Relaxed structures: NaAg3HfS4

In NaAg3HfS4, every S atom was replaced by O or Te. Each began in the structure of NaAg3HfS4, and the atoms and the lattice relaxed within its symmetry.

NaAg3HfS4 (P-43m), relaxed in PBEsol (VASP):
{"group": "P-43m", "cell": {"a": 6.017}, "sites": [["Ag", "3c", 0, 0.5, 0.5], ["Hf", "1b", 0.5, 0.5, 0.5], ["Na", "1a", 0, 0, 0], ["S", "4e", 0.2696, 0.2696, 0.2696]]}

NaAg3HfS4 (P-43m), relaxed in SOGGA11 (VASP):
{"group": "P-43m", "cell": {"a": 6.327}, "sites": [["Ag", "3c", 0, 0.5, 0.5], ["Hf", "1b", 0.5, 0.5, 0.5], ["Na", "1a", 0, 0, 0], ["S", "4e", 0.2778, 0.2778, 0.2778]]}

NaAg3HfO4 (P-43m), unstable to distortion according to a learned potential, relaxed in SOGGA11 (VASP):
{"group": "P-43m", "cell": {"a": 5.858}, "sites": [["Ag", "3c", 0, 0.5, 0.5], ["Hf", "1b", 0.5, 0.5, 0.5], ["Na", "1a", 0, 0, 0], ["O", "4e", 0.3019, 0.3019, 0.3019]]}

NaAg3HfTe4 (P-43m), relaxed in PBEsol (VASP):
{"group": "P-43m", "cell": {"a": 6.551}, "sites": [["Ag", "3c", 0, 0.5, 0.5], ["Hf", "1b", 0.5, 0.5, 0.5], ["Na", "1a", 0, 0, 0], ["Te", "4e", 0.261, 0.261, 0.261]]}
